Relaxed structures from a DFT study of gaseous RhCp2; name: bis(cyclopentadienyl)rhodium

They can include metastable forms and fragments. An ion may have rearranged or come apart. Learned potentials proposed many of the starting structures.

The neutral form of RhCp2 (10 C, 10 H and 1 Rh atoms, doublet), relaxed in ωB97X-D3(BJ):
21
pbc="F F F"
Rh 0 0 0
C 0.394 -0.113 -2.203
C 1.175 0.971 -1.645
C 0.284 1.954 -1.159
C -1.045 1.434 -1.318
C -0.975 0.209 -2.061
H 0.801 -1 -2.687
H 2.263 1.028 -1.642
H 0.553 2.891 -0.675
H -1.963 1.947 -1.03
H -1.82 -0.401 -2.376
C 1.046 -1.434 1.318
C -0.283 -1.953 1.159
C -1.175 -0.971 1.645
C -0.394 0.112 2.204
C 0.975 -0.209 2.061
H 1.963 -1.947 1.03
H -0.552 -2.891 0.674
H -2.263 -1.029 1.64
H -0.801 0.999 2.689
H 1.82 0.402 2.377

The cation of RhCp2 (10 C, 10 H and 1 Rh atoms, charge +1, singlet), relaxed in ωB97X-D3(BJ):
21
pbc="F F F"
Rh 0 0 0
C 1.755 1.271 -0.041
C 2.164 -0.1 -0.026
C 1.678 -0.694 1.182
C 0.969 0.31 1.914
C 1.015 1.524 1.158
H 1.962 1.993 -0.83
H 2.738 -0.606 -0.803
H 1.817 -1.731 1.487
H 0.472 0.172 2.874
H 0.56 2.473 1.441
C -1.751 -1.276 0.037
C -1.013 -1.521 -1.164
C -0.971 -0.303 -1.914
C -1.682 0.695 -1.175
C -2.164 0.094 0.03
H -1.955 -2.003 0.823
H -0.556 -2.467 -1.454
H -0.476 -0.158 -2.874
H -1.825 1.734 -1.475
H -2.738 0.594 0.81

The anion of RhCp2 (10 C, 10 H and 1 Rh atoms, charge -1, triplet), relaxed in ωB97X-D3(BJ):
21
pbc="F F F"
Rh 0.002 0.001 -0.001
C -2.223 0.059 1.096
C -1.24 0.622 1.961
C -0.316 -0.409 2.308
C -0.73 -1.608 1.652
C -1.908 -1.316 0.906
H -3.06 0.594 0.643
H -1.209 1.655 2.312
H 0.536 -0.308 2.983
H -0.236 -2.579 1.72
H -2.459 -2.02 0.278
C 0.338 1.104 -2.085
C 0.675 -0.273 -2.262
C 1.853 -0.537 -1.501
C 2.242 0.672 -0.857
C 1.308 1.685 -1.217
H -0.499 1.625 -2.554
H 0.144 -0.988 -2.892
H 2.364 -1.498 -1.425
H 3.093 0.795 -0.184
H 1.325 2.723 -0.879
